Relaxed structures from a DFT study of an O vacancy near the interface of amorphous SiO2 on amorphous InGaZnO4 (model 2)

They can include metastable forms and reference structures, such as a clean host or a free molecule. Learned potentials proposed many of the starting structures, and made any amorphous part.

A periodic cell (Ga20In20O149Si35Zn20, charge +2), relaxed in r2SCAN:
244
Lattice="11 0 0 0 11 0 0 0 26.7144" pbc="T T T"
O 4.718 3.073 0.015
O 1.21 6.97 0.041
In 0.101 9.175 0.001
O 6.903 1.319 0.196
O 3.527 9.022 0.208
Zn 8.922 0.933 0.285
Zn 10.575 3.271 0.505
O 7.21 3.841 0.616
O 6.708 6.827 0.709
Zn 5.684 0.063 0.852
O 6.681 9.423 0.859
O 9.594 10.244 1.051
Ga 2.487 10.498 1.196
Zn 2.754 7.573 1.339
Zn 0.242 5.971 1.557
O 9.38 2.288 1.708
Zn 2.236 2.562 1.67
O 4.023 6.199 1.711
O 9.309 5.862 1.818
O 1.321 9.118 1.777
O 4.141 0.042 1.855
O 0.813 4.04 1.854
O 1.507 0.842 2.135
In 8.128 9.522 2.453
Zn 10.513 0.808 2.57
In 5.801 6.692 2.578
In 7.898 3.407 2.704
O 1.493 6.741 2.872
O 3.297 3.311 3.015
In 2.998 5.32 3.344
O 7.537 7.75 3.403
O 6.523 2.096 3.469
Ga 4.543 10.224 3.534
O 8.901 0.057 3.56
O 6.936 5.181 3.564
Ga 8.78 6.167 3.647
O 3.429 8.754 3.622
Ga 1.453 8.478 3.669
O 6.39 10.268 3.7
In 0.257 3.695 3.869
Zn 4.697 2.432 3.992
O 9.288 4.223 4.201
Zn 1.898 0.819 4.299
O 0.192 1.722 4.292
O 4.57 6.373 4.399
O 3.844 0.632 4.495
O 10.107 7.004 4.55
Ga 7.276 0.803 4.576
O 0.851 10.02 4.581
O 1.641 4.74 5.097
Zn 10.02 0.109 5.222
Zn 6.941 8.686 5.192
Ga 5.854 5.208 5.274
Ga 3.714 7.809 5.431
O 4.575 3.788 5.474
O 1.793 7.806 5.506
O 8.654 1.484 5.684
O 5.04 9.113 5.835
O 8.389 9.665 6.046
O 6.664 6.815 6.12
Ga 2.834 3.699 6.176
In 0.213 6.433 6.204
O 6.204 1.016 6.253
O 2.438 1.874 6.292
O 7.098 4.278 6.347
In 9.122 3.364 6.418
In 4.293 0.175 6.544
Ga 1.099 9.543 6.453
O 0.037 0.06 6.909
O 3.959 6.773 6.99
O 9.549 5.362 7.079
O 2.725 9.901 7.224
Zn 6.244 2.777 7.303
Ga 7.766 5.879 7.307
Zn 7.93 0.521 7.379
Ga 0.935 1.568 7.411
O 10.989 3.139 7.389
O 10.897 8.399 7.445
Zn 5.548 7.804 7.476
Ga 9.069 8.918 7.573
O 2.864 4.206 7.918
O 8.098 2.39 8.138
O 1.076 6.148 8.198
O 8.237 7.468 8.33
Ga 2.99 6.066 8.367
O 4.428 0.683 8.591
Zn 0.17 4.495 8.813
O 8.398 10.201 8.763
Zn 3.372 2.573 8.879
O 5.426 3.124 8.991
O 7.215 5.302 9.026
O 5.444 8.85 8.988
O 1.704 1.491 9.076
Ga 0.672 7.886 9.246
In 3.54 9.776 9.179
O 2.587 7.803 9.527
O 4.229 5.86 9.774
Ga 8.738 6.216 9.808
Ga 8.625 2.755 9.851
Ga 5.682 4.713 9.904
O 0.516 9.642 10.025
O 9.99 1.549 10.123
Zn 9.821 10.611 10.065
O 9.51 4.434 10.163
O 10.335 7.129 10.23
In 7.001 8.96 10.332
In 5.296 1.398 10.445
Ga 0.718 2.004 10.518
O 3.71 2.696 10.843
O 1.049 3.854 10.766
O 7.367 2.178 11.104
Ga 3.727 7.116 11.139
O 3.488 10.638 11.061
O 7.886 7.141 11.17
O 6.088 10.664 11.295
O 8.712 9.758 11.519
Ga 2.736 3.95 11.656
O 5.937 4.777 11.726
O 5.336 7.923 11.834
In 1.572 10.142 11.752
Zn 10.572 4.691 11.936
O 0.921 1.135 12.099
O 3.016 5.709 12.219
In 9.661 7.972 12.259
O 2.727 8.29 12.267
In 7.597 0.402 12.482
Zn 6.931 3.421 12.674
O 10.799 6.329 12.835
In 6.7 6.438 12.779
In 4.394 9.68 12.762
Zn 1.48 7.076 13.177
O 0.322 9.079 13.295
O 2.55 3.454 13.415
O 6.168 1.876 13.478
O 8.084 4.766 13.53
O 10.336 3.488 13.595
O 9.008 0.729 13.836
O 8.174 7.6 13.829
O 2.458 10.502 13.798
In 0.933 2.119 13.905
O 5.653 10.505 14.155
In 3.459 5.087 14.272
O 5.27 6.244 14.393
Si 1.153 9.869 14.49
Si 9.172 4.117 14.576
Si 5.617 1.016 14.752
O 0.183 0.087 14.991
O 2.174 6.525 15.073
Si 9.539 10.991 15.141
O 4.15 1.528 15.225
O 8.986 9.501 15.335
O 8.3 3.033 15.41
Si 8.175 8.117 15.365
O 4.03 8.254 15.628
O 1.639 2.479 15.74
Si 5.299 7.247 15.707
O 9.852 5.021 15.758
O 6.606 8.154 15.796
O 1.442 8.931 15.763
O 6.604 1.164 16.038
Si 3.163 2.402 16.143
O 3.877 3.975 16.149
Si 2.525 7.779 16.063
O 9.201 0.798 16.487
Si 7.995 1.867 16.481
O 8.867 7.24 16.512
O 5.084 6.217 16.943
Si 9.393 5.837 17.088
Si 4.65 4.739 17.419
O 2.541 7.512 17.642
O 3.168 1.92 17.673
O 5.918 3.884 17.846
O 8.23 5.073 17.92
O 7.99 2.425 17.992
O 10.555 6.16 18.168
O 0.751 0.734 18.436
Si 7.397 3.824 18.506
O 3.63 4.81 18.645
Si 2.025 1.731 18.793
Si 2.572 7.89 19.215
O 1.389 3.141 19.266
O 9.879 9.727 19.302
O 2.978 9.426 19.497
Si 10.858 0.015 19.596
Si 10.852 6.512 19.726
O 1.131 7.488 19.807
O 2.9 1.055 19.985
O 3.653 7.012 20.018
O 7.343 3.812 20.118
Si 3.781 5.418 20.146
O 9.901 1.083 20.383
O 0.103 5.103 20.512
O 9.688 7.376 20.476
Si 9.294 8.938 20.637
Si 2.561 10.585 20.556
Si 1.246 3.958 20.651
O 0.961 10.507 20.688
O 5.224 5.171 20.758
O 2.633 4.711 21.03
O 7.702 8.988 21.024
Si 6.487 4.4 21.355
Si 9.385 0.532 21.823
O 0.978 2.846 21.806
O 9.818 9.922 21.884
O 7.767 0.475 21.98
O 3.212 10.467 22.009
O 7.372 5.46 22.171
O 5.918 3.22 22.312
Si 7.249 9.943 22.281
O 5.66 9.805 22.409
O 10.039 1.458 22.974
Si 4.405 10.568 23.061
Si 0.463 2.2 23.172
O 9.596 4.878 23.407
O 8.872 7.314 23.415
O 4.893 1.058 23.453
Si 8.253 5.806 23.461
Si 5.33 2.591 23.651
O 7.851 9.635 23.782
O 1.396 1.143 24.013
O 3.964 3.323 24.223
O 0.463 3.38 24.283
O 0.895 5.934 24.365
Si 8.892 8.574 24.417
O 3.871 9.868 24.423
Si 10.749 4.793 24.502
O 6.455 2.773 24.827
O 7.456 5.562 24.823
O 3.104 7.328 24.941
O 10.347 9.082 24.857
O 5.561 8.224 25.444
Si 3.982 8.616 25.419
Si 2.007 6.274 25.483
Si 1.194 1.188 25.625
Si 3.449 3.448 25.741
O 8.223 8.091 25.869
O 10.175 4.794 26.05
O 2.737 4.882 25.981
O 10.722 1.593 26.184
O 2.325 2.303 26.256
O 1.574 10.739 26.259
Si 6.328 2.799 26.44
Si 6.735 8.171 26.525
In 8.257 5.582 26.681

A periodic cell (Ga20In20O149Si35Zn20, charge +2), relaxed in HSE06:
244
Lattice="11 0 0 0 11 0 0 0 26.7144" pbc="T T T"
O 1.221 6.935 0.024
O 6.875 1.296 0.172
O 3.509 9.015 0.164
Zn 8.904 0.917 0.265
Zn 10.562 3.255 0.501
O 7.198 3.811 0.604
O 6.714 6.803 0.698
Zn 5.654 0.014 0.787
O 6.665 9.388 0.848
O 9.561 10.222 1.031
Ga 2.469 10.494 1.18
Zn 2.748 7.562 1.3
Zn 0.247 5.956 1.543
O 9.354 2.268 1.689
Zn 2.232 2.561 1.675
O 4.032 6.217 1.72
O 1.313 9.108 1.749
O 4.131 0.009 1.832
O 9.307 5.849 1.798
O 0.793 4.019 1.86
O 1.504 0.837 2.122
In 8.106 9.514 2.44
Zn 10.498 0.817 2.572
In 5.812 6.671 2.567
In 7.888 3.381 2.696
O 1.5 6.74 2.858
O 3.319 3.333 2.986
In 3.004 5.327 3.333
O 7.534 7.738 3.381
O 8.889 0.031 3.549
O 6.526 2.089 3.482
Ga 4.536 10.228 3.516
O 6.939 5.167 3.551
Ga 8.777 6.141 3.622
O 3.432 8.756 3.632
Ga 1.476 8.473 3.655
O 6.379 10.255 3.697
In 0.252 3.691 3.872
Zn 4.689 2.429 3.987
O 9.281 4.191 4.174
Zn 1.886 0.804 4.305
O 0.188 1.722 4.272
O 4.572 6.363 4.392
O 3.844 0.621 4.497
Ga 7.269 0.783 4.573
O 10.092 6.955 4.551
O 0.857 10 4.571
O 1.645 4.723 5.071
Zn 10.008 0.081 5.218
Zn 6.94 8.663 5.184
Ga 5.856 5.197 5.264
Ga 3.716 7.798 5.428
O 4.577 3.787 5.468
O 1.791 7.796 5.497
O 8.645 1.461 5.679
O 5.044 9.092 5.848
O 8.391 9.641 6.04
O 6.658 6.789 6.119
Ga 2.835 3.698 6.161
In 0.201 6.442 6.201
O 6.199 0.996 6.253
O 2.427 1.88 6.279
O 7.103 4.261 6.335
In 9.107 3.337 6.402
Ga 1.109 9.532 6.444
In 4.304 0.145 6.542
O 0.058 0.051 6.885
O 3.941 6.774 6.993
O 9.551 5.329 7.064
O 2.731 9.894 7.224
Zn 6.244 2.769 7.301
Ga 7.771 5.855 7.294
Zn 7.924 0.504 7.376
Ga 0.935 1.565 7.398
O 10.962 3.115 7.368
O 10.899 8.399 7.441
Zn 5.539 7.783 7.478
Ga 9.067 8.903 7.569
O 2.865 4.207 7.899
O 8.092 2.376 8.136
O 1.058 6.139 8.182
O 8.253 7.438 8.299
Ga 2.971 6.059 8.363
O 4.419 0.669 8.586
Zn 0.093 4.506 8.759
O 8.394 10.18 8.752
Zn 3.349 2.58 8.884
O 5.418 3.122 8.988
O 7.19 5.311 9.013
O 5.442 8.834 8.994
O 1.68 1.509 9.07
Ga 0.654 7.883 9.249
In 3.546 9.756 9.175
O 2.563 7.794 9.523
Ga 8.614 2.742 9.849
O 4.207 5.856 9.773
Ga 8.71 6.222 9.802
Ga 5.665 4.715 9.896
O 0.484 9.626 10.046
O 9.972 1.538 10.141
O 9.488 4.43 10.142
Zn 9.791 10.598 10.073
O 10.307 7.128 10.219
In 5.293 1.405 10.418
In 6.96 8.959 10.361
Ga 0.699 1.995 10.522
O 3.718 2.696 10.843
O 1.035 3.831 10.796
O 7.353 2.171 11.099
Ga 3.701 7.099 11.146
O 3.457 10.592 11.052
O 7.856 7.142 11.164
O 6.064 10.68 11.279
O 8.668 9.745 11.521
Ga 2.721 3.927 11.669
O 5.946 4.782 11.713
O 5.309 7.918 11.841
In 1.55 10.126 11.752
Zn 10.562 4.679 11.932
O 0.919 1.124 12.102
O 3.012 5.685 12.225
In 9.63 7.965 12.251
O 2.702 8.269 12.267
In 7.564 0.399 12.478
Zn 6.909 3.413 12.672
O 10.771 6.332 12.808
In 6.679 6.431 12.778
In 4.354 9.666 12.758
Zn 1.448 7.072 13.189
O 0.3 9.064 13.289
O 2.544 3.448 13.429
O 6.162 1.861 13.481
O 10.317 3.463 13.594
O 8.061 4.736 13.557
O 8.148 7.582 13.824
O 2.429 10.479 13.791
O 8.954 0.661 13.852
In 0.924 2.116 13.899
O 5.608 10.497 14.134
In 3.44 5.083 14.276
O 5.251 6.231 14.391
Si 1.125 9.854 14.484
Si 9.157 4.08 14.583
Si 5.597 0.999 14.744
O 0.152 0.064 14.985
O 2.161 6.517 15.069
O 4.139 1.526 15.216
Si 9.513 10.943 15.15
O 8.306 2.987 15.422
Si 8.156 8.08 15.365
O 8.996 9.443 15.355
O 4.017 8.237 15.625
O 1.63 2.451 15.73
Si 5.283 7.231 15.704
O 9.847 4.982 15.759
O 6.587 8.138 15.789
O 1.428 8.916 15.752
O 6.583 1.132 16.03
Si 3.152 2.393 16.135
O 3.857 3.967 16.148
Si 2.512 7.77 16.057
O 9.166 0.742 16.497
Si 7.974 1.821 16.483
O 8.819 7.177 16.505
O 5.068 6.202 16.935
Si 9.386 5.795 17.085
Si 4.645 4.723 17.412
O 2.53 7.499 17.632
O 3.162 1.911 17.663
O 5.923 3.876 17.813
O 8.254 5.016 17.936
O 7.955 2.377 17.993
O 10.551 6.151 18.149
O 0.756 0.722 18.423
Si 7.386 3.786 18.499
O 3.646 4.788 18.651
Si 2.025 1.715 18.784
Si 2.57 7.872 19.203
O 1.392 3.121 19.265
O 9.886 9.716 19.274
O 2.978 9.405 19.483
Si 10.863 -0.001 19.576
Si 10.85 6.498 19.705
O 1.132 7.466 19.792
O 2.905 1.032 19.964
O 3.651 6.996 20.005
O 7.308 3.784 20.107
Si 3.778 5.405 20.147
O 9.905 1.067 20.357
O 9.69 7.368 20.448
O 0.097 5.088 20.487
Si 2.564 10.565 20.535
Si 1.24 3.948 20.64
Si 9.296 8.928 20.602
O 0.966 10.491 20.666
O 5.21 5.163 20.781
O 2.621 4.707 21.02
O 7.706 8.978 20.983
Si 6.471 4.374 21.352
Si 9.385 0.516 21.791
O 0.969 2.847 21.802
O 9.815 9.91 21.849
O 7.769 0.457 21.944
O 3.221 10.452 21.983
O 7.364 5.422 22.169
Si 7.258 9.926 22.243
O 5.907 3.188 22.297
O 5.671 9.789 22.371
O 10.033 1.44 22.943
Si 4.416 10.54 23.03
Si 0.448 2.188 23.156
O 4.902 1.024 23.444
O 9.587 4.863 23.4
O 8.854 7.291 23.4
Si 8.243 5.784 23.454
Si 5.325 2.559 23.636
O 7.86 9.619 23.743
O 1.378 1.134 23.999
O 3.957 3.283 24.201
O 0.437 3.356 24.276
O 0.887 5.903 24.355
Si 8.879 8.552 24.397
O 3.883 9.829 24.381
Si 10.734 4.773 24.495
O 6.446 2.755 24.811
O 7.457 5.545 24.819
O 3.094 7.304 24.911
O 10.333 9.042 24.853
O 5.545 8.188 25.439
Si 3.971 8.588 25.388
Si 2.004 6.249 25.461
Si 1.182 1.191 25.608
Si 3.446 3.426 25.715
O 8.199 8.085 25.842
O 2.75 4.865 25.948
O 10.16 4.774 26.038
O 10.713 1.582 26.174
O 2.315 2.297 26.237
O 1.56 10.742 26.244
Si 6.314 2.777 26.422
Si 6.724 8.141 26.51
O 4.709 3.055 26.704
In 8.244 5.547 26.674
In 0.082 9.201 26.7

A periodic cell (Ga20In20O149Si35Zn20), relaxed in HSE06:
244
Lattice="11 0 0 0 11 0 0 0 26.7144" pbc="T T T"
Zn 9.078 1.141 0.223
O 7.021 1.37 0.222
O 3.582 9.085 0.15
O 7.251 3.865 0.535
Zn 10.756 3.579 0.613
O 6.714 6.868 0.732
O 9.92 10.54 0.927
O 7.056 9.45 1.011
Ga 2.683 10.582 1.127
Zn 2.672 7.612 1.24
Zn 6.161 0.117 1.383
O 9.54 2.443 1.734
O 3.926 6.276 1.712
Zn 2.408 2.598 1.759
O 1.523 9.243 1.771
O 4.334 0.024 1.864
O 1.049 4.066 2.023
O 9.076 5.502 2.006
O 1.717 0.881 2.156
In 8.854 9.111 2.306
Zn 10.637 0.789 2.404
Zn 10.486 6.994 2.452
In 7.89 3.398 2.586
In 5.701 6.628 2.589
O 1.382 6.896 2.895
O 3.558 3.406 2.999
In 2.767 5.301 3.174
O 6.588 1.942 3.303
O 7.364 7.564 3.511
O 8.943 10.859 3.467
O 6.71 4.998 3.603
Ga 1.608 8.625 3.622
Ga 4.53 10.253 3.553
O 3.499 8.75 3.725
In 0.061 3.681 3.787
Ga 8.432 5.967 3.799
O 6.338 10.211 3.761
Zn 4.814 2.402 4.029
O 0.161 1.696 4.181
Zn 1.916 0.879 4.303
O 9.118 4.06 4.322
Ga 7.38 0.64 4.401
O 4.388 6.243 4.424
O 9.986 6.699 4.484
O 3.852 0.64 4.551
O 0.916 10.051 4.601
Zn 10.1 0.158 5.091
O 1.522 4.684 5.067
Zn 6.861 8.668 5.089
Ga 5.704 5.133 5.31
Ga 3.677 7.709 5.452
O 1.743 7.806 5.532
O 8.611 1.354 5.619
O 4.561 3.642 5.623
O 4.998 9.014 5.945
Ga 2.749 3.655 6.121
In 0.216 6.371 6.127
O 8.263 9.576 6.089
O 6.57 6.694 6.157
O 6.16 0.969 6.255
O 2.295 1.858 6.252
In 8.994 3.251 6.374
O 7.042 4.212 6.376
In 4.321 0.053 6.546
Ga 1.072 9.51 6.454
O 10.974 0.005 6.888
O 3.892 6.724 7.049
O 9.514 5.304 7.097
Zn 7.843 0.394 7.271
Zn 6.128 2.701 7.262
Ga 7.7 5.784 7.314
O 2.67 9.904 7.271
Ga 0.855 1.52 7.401
O 10.827 3.032 7.38
O 10.843 8.355 7.439
Zn 5.514 7.746 7.489
Ga 9.014 8.84 7.555
O 2.779 4.143 7.883
O 8.027 2.278 8.121
O 1.01 6.112 8.175
O 8.185 7.394 8.324
Ga 2.914 5.971 8.374
O 4.377 0.626 8.601
Zn 10.884 4.542 8.6
O 8.348 10.119 8.773
Zn 3.297 2.536 8.872
O 5.376 3.081 8.999
O 5.39 8.761 9.044
O 1.614 1.487 9.077
O 7.144 5.264 9.06
Ga 0.611 7.835 9.225
In 3.507 9.708 9.178
O 2.518 7.748 9.556
Ga 8.574 2.704 9.8
O 4.119 5.765 9.817
Ga 8.658 6.2 9.809
Ga 5.611 4.664 9.915
O 0.461 9.585 10.041
Zn 9.793 10.582 10.018
O 9.452 4.401 10.13
O 9.927 1.516 10.184
O 10.268 7.098 10.228
In 7.004 8.988 10.276
In 5.261 1.366 10.399
Ga 0.657 1.995 10.534
O 3.681 2.652 10.849
O 1.015 3.789 10.906
O 7.328 2.166 11.093
Ga 3.64 7.074 11.146
O 3.438 10.558 11.06
O 7.82 7.156 11.164
O 6.063 10.652 11.282
O 8.683 9.749 11.517
Ga 2.715 3.894 11.69
O 5.901 4.759 11.74
In 1.523 10.103 11.744
Zn 10.543 4.675 11.913
O 5.236 7.866 11.881
O 0.892 1.095 12.109
In 9.606 7.957 12.235
O 2.957 5.667 12.256
O 2.649 8.253 12.284
In 7.594 0.411 12.424
Zn 6.901 3.4 12.671
In 4.344 9.64 12.748
O 10.722 6.317 12.827
In 6.639 6.435 12.758
Zn 1.41 7.039 13.182
O 0.261 9.06 13.297
O 6.175 1.834 13.484
O 2.601 3.405 13.462
O 10.323 3.451 13.619
O 8.059 4.721 13.56
O 8.117 7.579 13.822
O 2.404 10.475 13.796
O 8.922 0.665 13.867
In 0.941 2.107 13.89
O 5.554 10.477 14.162
In 3.441 5.082 14.275
O 5.255 6.21 14.415
Si 1.1 9.845 14.478
Si 9.159 4.078 14.588
Si 5.594 0.983 14.743
O 0.132 0.055 14.996
O 2.143 6.498 15.077
O 4.151 1.545 15.228
Si 9.495 10.944 15.153
O 8.305 3 15.45
Si 8.134 8.081 15.357
O 8.972 9.445 15.36
O 4.001 8.227 15.607
O 1.628 2.439 15.738
Si 5.273 7.231 15.707
O 1.408 8.904 15.747
O 9.853 4.991 15.761
O 6.57 8.148 15.8
O 6.582 1.122 16.033
Si 2.497 7.762 16.043
Si 3.153 2.405 16.136
O 3.845 3.986 16.168
O 9.159 0.741 16.505
Si 7.966 1.821 16.491
O 8.8 7.178 16.497
O 5.065 6.221 16.955
Si 9.392 5.81 17.083
Si 4.653 4.735 17.42
O 2.534 7.5 17.619
O 3.176 1.933 17.668
O 5.943 3.889 17.786
O 8.276 5.015 17.936
O 7.947 2.374 18.006
O 10.547 6.199 18.149
O 0.765 0.781 18.441
Si 7.394 3.796 18.499
O 3.693 4.8 18.687
Si 2.046 1.758 18.8
Si 2.588 7.906 19.181
O 1.44 3.177 19.272
O 9.892 9.78 19.297
O 2.999 9.443 19.43
Si 10.885 0.05 19.6
Si 10.865 6.548 19.705
O 1.152 7.511 19.778
O 2.927 1.061 19.971
O 3.677 7.042 19.984
O 7.309 3.828 20.101
Si 3.82 5.456 20.168
O 9.961 1.129 20.4
O 0.13 5.137 20.473
O 9.722 7.43 20.456
Si 2.597 10.581 20.519
Si 9.332 8.991 20.643
O 1.001 10.5 20.65
Si 1.276 4.002 20.652
O 5.255 5.251 20.807
O 2.653 4.771 21.034
O 7.75 9.049 21.029
Si 6.519 4.447 21.369
Si 9.453 0.584 21.846
O 1.004 2.892 21.792
O 9.876 9.973 21.875
O 7.838 0.527 21.99
O 3.26 10.418 21.952
O 7.451 5.476 22.158
O 5.956 3.267 22.306
Si 7.312 10 22.3
O 5.723 9.888 22.369
O 10.103 1.52 22.983
Si 4.442 10.608 23.013
Si 0.51 2.299 23.197
O 4.836 1.135 23.325
O 9.697 5.008 23.382
O 8.855 7.384 23.399
Si 8.31 5.855 23.468
Si 5.344 2.623 23.631
O 7.898 9.689 23.791
O 1.456 1.268 24.034
O 4.03 3.417 24.206
O 0.526 3.516 24.242
O 1.022 6.032 24.283
Si 8.932 8.616 24.438
O 3.955 9.919 24.375
Si 10.839 4.938 24.497
O 6.483 2.688 24.791
O 7.531 5.553 24.817
O 3.356 7.371 24.836
O 10.377 9.145 24.83
Si 2.143 6.434 25.381
Si 4.123 8.699 25.406
O 5.718 8.446 25.54
Si 1.289 1.354 25.658
Si 3.53 3.581 25.73
O 2.829 5.023 25.927
O 8.299 8.076 25.877
O 10.241 4.958 26.022
O 10.861 1.866 26.204
O 2.43 2.446 26.254
O 1.676 10.896 26.252
Si 6.381 2.788 26.406
O 1.351 7.265 26.529
Si 6.866 8.267 26.641
O 4.801 3.173 26.689
In 8.288 5.627 26.71
In 0.261 9.231 26.656

A periodic cell (Ga20In20O149Si35Zn20, charge +1, net moment 1 μB), relaxed in HSE06:
244
Lattice="11 0 0 0 11 0 0 0 26.7144" pbc="T T T"
O 1.246 6.935 0.035
In 0.065 9.197 0.002
O 6.877 1.312 0.151
O 3.52 9.033 0.158
Zn 8.902 0.949 0.261
Zn 10.574 3.28 0.511
O 7.193 3.826 0.592
O 6.72 6.82 0.701
Zn 5.68 0.034 0.82
O 6.682 9.405 0.858
O 9.584 10.278 1.04
Ga 2.48 10.51 1.169
Zn 2.752 7.586 1.313
Zn 0.245 5.985 1.569
O 9.357 2.294 1.686
Zn 2.239 2.587 1.689
O 4.032 6.24 1.732
O 4.14 0.022 1.836
O 9.303 5.829 1.823
O 1.345 9.123 1.76
O 0.808 4.04 1.862
O 1.513 0.857 2.11
In 8.155 9.499 2.451
Zn 10.492 0.829 2.553
In 5.812 6.698 2.583
In 7.893 3.404 2.703
O 1.492 6.757 2.888
O 3.338 3.351 2.998
In 3.003 5.346 3.345
O 7.534 7.74 3.407
O 6.534 2.092 3.474
Ga 4.545 10.238 3.521
O 8.898 0.042 3.566
O 6.925 5.174 3.567
Ga 8.774 6.155 3.646
Ga 1.486 8.497 3.664
O 3.443 8.767 3.652
O 6.387 10.257 3.708
In 0.257 3.714 3.882
Zn 4.706 2.445 3.994
O 9.281 4.202 4.213
Zn 1.895 0.801 4.253
O 0.205 1.733 4.269
O 4.566 6.369 4.42
O 3.84 0.637 4.493
Ga 7.279 0.788 4.567
O 10.07 6.975 4.598
O 0.867 10.022 4.584
O 1.658 4.739 5.108
Zn 10.045 0.143 5.212
Zn 6.934 8.685 5.19
Ga 5.867 5.21 5.275
Ga 3.721 7.81 5.444
O 4.607 3.78 5.505
O 1.796 7.825 5.519
O 8.643 1.472 5.686
O 5.04 9.111 5.878
O 6.665 6.803 6.147
O 8.361 9.67 6.085
Ga 2.857 3.707 6.18
In 0.231 6.441 6.197
O 6.192 1.012 6.258
O 2.468 1.885 6.332
In 9.111 3.35 6.392
O 7.12 4.283 6.36
In 4.282 0.186 6.545
Ga 1.112 9.548 6.456
O 0.058 0.067 6.904
O 3.941 6.8 7.024
O 9.57 5.338 7.136
Zn 6.243 2.78 7.297
Ga 7.776 5.869 7.321
O 2.724 9.924 7.253
Zn 7.917 0.498 7.364
Ga 0.952 1.573 7.416
O 10.963 3.111 7.37
Zn 5.544 7.811 7.486
O 10.905 8.416 7.468
Ga 9.076 8.913 7.58
O 2.882 4.217 7.92
O 8.098 2.375 8.144
O 1.07 6.16 8.204
O 8.256 7.459 8.332
Ga 2.98 6.061 8.382
O 4.431 0.679 8.606
Zn 0.014 4.557 8.693
O 8.398 10.186 8.784
Zn 3.356 2.59 8.9
O 5.437 3.132 9.002
O 7.198 5.328 9.046
O 5.45 8.834 9.025
O 1.683 1.524 9.099
In 3.561 9.767 9.184
Ga 0.665 7.892 9.26
O 2.576 7.809 9.556
Ga 8.622 2.757 9.847
O 4.205 5.855 9.803
Ga 8.717 6.241 9.822
Ga 5.669 4.723 9.914
O 0.501 9.636 10.068
Zn 9.823 10.62 10.07
O 9.977 1.558 10.175
O 9.499 4.445 10.157
O 10.322 7.139 10.246
In 7.019 9 10.326
In 5.31 1.413 10.421
Ga 0.704 2.024 10.544
O 3.742 2.712 10.863
O 1.053 3.837 10.867
O 7.369 2.192 11.113
O 3.478 10.606 11.068
Ga 3.703 7.117 11.159
O 7.87 7.177 11.181
O 6.094 10.69 11.293
O 8.706 9.773 11.537
Ga 2.745 3.937 11.693
O 5.952 4.799 11.736
In 1.57 10.143 11.767
Zn 10.584 4.706 11.938
O 5.306 7.92 11.87
O 0.928 1.134 12.12
O 3.015 5.704 12.25
In 9.648 7.986 12.263
O 2.709 8.289 12.293
In 7.608 0.429 12.466
Zn 6.918 3.43 12.685
O 10.774 6.348 12.841
In 6.684 6.461 12.781
In 4.385 9.68 12.756
Zn 1.456 7.087 13.199
O 0.311 9.082 13.314
O 6.191 1.865 13.496
O 2.593 3.454 13.46
O 10.335 3.477 13.614
O 8.074 4.75 13.575
O 8.157 7.602 13.841
O 2.442 10.504 13.81
O 8.963 0.679 13.88
In 0.951 2.137 13.904
O 5.607 10.503 14.164
In 3.464 5.111 14.285
O 5.275 6.248 14.419
Si 1.142 9.873 14.5
Si 9.172 4.094 14.594
Si 5.616 1.007 14.755
O 0.167 0.079 15.011
O 2.177 6.533 15.089
O 4.163 1.55 15.229
Si 9.53 10.959 15.17
O 8.321 3.005 15.441
Si 8.17 8.098 15.38
O 9.01 9.46 15.381
O 1.645 2.465 15.744
Si 5.303 7.248 15.728
O 4.035 8.251 15.656
O 9.862 4.993 15.774
O 6.606 8.157 15.82
O 1.449 8.937 15.772
O 6.598 1.142 16.046
Si 3.17 2.414 16.139
Si 2.527 7.786 16.072
O 3.873 3.989 16.162
O 9.182 0.758 16.519
Si 7.988 1.835 16.495
O 8.839 7.193 16.518
O 5.092 6.219 16.962
Si 9.399 5.809 17.095
Si 4.657 4.74 17.426
O 2.538 7.506 17.648
O 3.18 1.93 17.668
O 5.929 3.888 17.837
O 8.261 5.034 17.943
O 7.966 2.393 18.007
O 10.564 6.159 18.161
O 0.769 0.739 18.419
Si 7.398 3.802 18.512
O 3.65 4.809 18.659
Si 2.038 1.734 18.781
Si 2.578 7.886 19.215
O 1.404 3.14 19.262
O 9.899 9.728 19.266
O 2.988 9.42 19.486
Si 10.872 0.015 19.569
Si 10.861 6.512 19.715
O 1.14 7.484 19.805
O 2.913 1.048 19.964
O 3.656 7.011 20.024
O 7.33 3.803 20.119
Si 3.788 5.42 20.157
O 9.911 1.084 20.343
O 9.698 7.385 20.449
O 0.112 5.102 20.495
Si 2.571 10.583 20.536
Si 1.251 3.957 20.645
Si 9.305 8.946 20.598
O 0.973 10.507 20.66
O 5.225 5.179 20.775
O 2.634 4.714 21.028
O 7.714 8.997 20.968
Si 6.482 4.391 21.359
Si 9.387 0.538 21.779
O 0.978 2.845 21.789
O 9.822 9.933 21.837
O 7.771 0.476 21.918
O 3.225 10.467 21.983
O 7.367 5.44 22.178
Si 7.262 9.945 22.23
O 5.906 3.199 22.287
O 5.674 9.803 22.346
O 10.029 1.467 22.928
Si 4.426 10.549 23.026
Si 0.45 2.205 23.155
O 4.917 1.032 23.43
O 9.601 4.905 23.39
O 8.842 7.325 23.389
Si 8.251 5.813 23.461
Si 5.329 2.57 23.631
O 7.862 9.65 23.727
O 1.372 1.146 23.993
O 3.956 3.286 24.186
O 0.445 3.387 24.251
O 0.899 5.927 24.357
Si 8.879 8.583 24.395
O 3.894 9.833 24.37
Si 10.743 4.801 24.494
O 6.451 2.775 24.797
O 7.473 5.566 24.825
O 10.332 9.076 24.84
O 3.109 7.314 24.906
O 5.557 8.205 25.439
Si 3.984 8.599 25.39
Si 2.02 6.262 25.467
Si 1.181 1.2 25.608
Si 3.447 3.43 25.704
O 8.198 8.118 25.833
O 2.766 4.872 25.931
O 10.161 4.79 26.028
O 10.716 1.617 26.156
O 2.32 2.304 26.221
O 1.555 10.752 26.238
Si 6.318 2.792 26.412
Si 6.731 8.163 26.52
O 4.711 3.063 26.688
In 8.25 5.561 26.691
